Relaxed crystal structures

Ti3RuO8 (Immm), relaxed in r2SCAN:
{"group": "Immm", "cell": {"a": 5.95, "b": 6.478, "c": 6.536}, "sites": [["Ti", "2a", 0, 0, 0], ["Ti", "4f", 0.2461, 0.5, 0], ["Ru", "2b", 0, 0.5, 0.5], ["O", "4g", 0, 0.3064, 0], ["O", "4h", 0, 0.1983, 0.5], ["O", "8m", 0.2426, 0, 0.1994]]}

La4MgTi3O12 (P-1), relaxed in HSE06:
{"group": "P-1", "cell": {"a": 5.584, "b": 5.628, "c": 7.857, "alpha": 89.13, "beta": 90.04, "gamma": 89.66}, "sites": [["La", "2i", 0.012, 0.4518, 0.2482], ["La", "2i", 0.4952, 0.9591, 0.25], ["Mg", "1a", 0, 0, 0], ["Ti", "1b", 0, 0, 0.5], ["Ti", "1e", 0.5, 0.5, 0], ["Ti", "1h", 0.5, 0.5, 0.5], ["O", "2i", 0.0824, 0.9821, 0.7453], ["O", "2i", 0.2249, 0.704, 0.0426], ["O", "2i", 0.211, 0.6985, 0.4567], ["O", "2i", 0.2958, 0.2057, 0.4557], ["O", "2i", 0.2951, 0.2221, 0.0445], ["O", "2i", 0.4169, 0.4844, 0.7574]]}
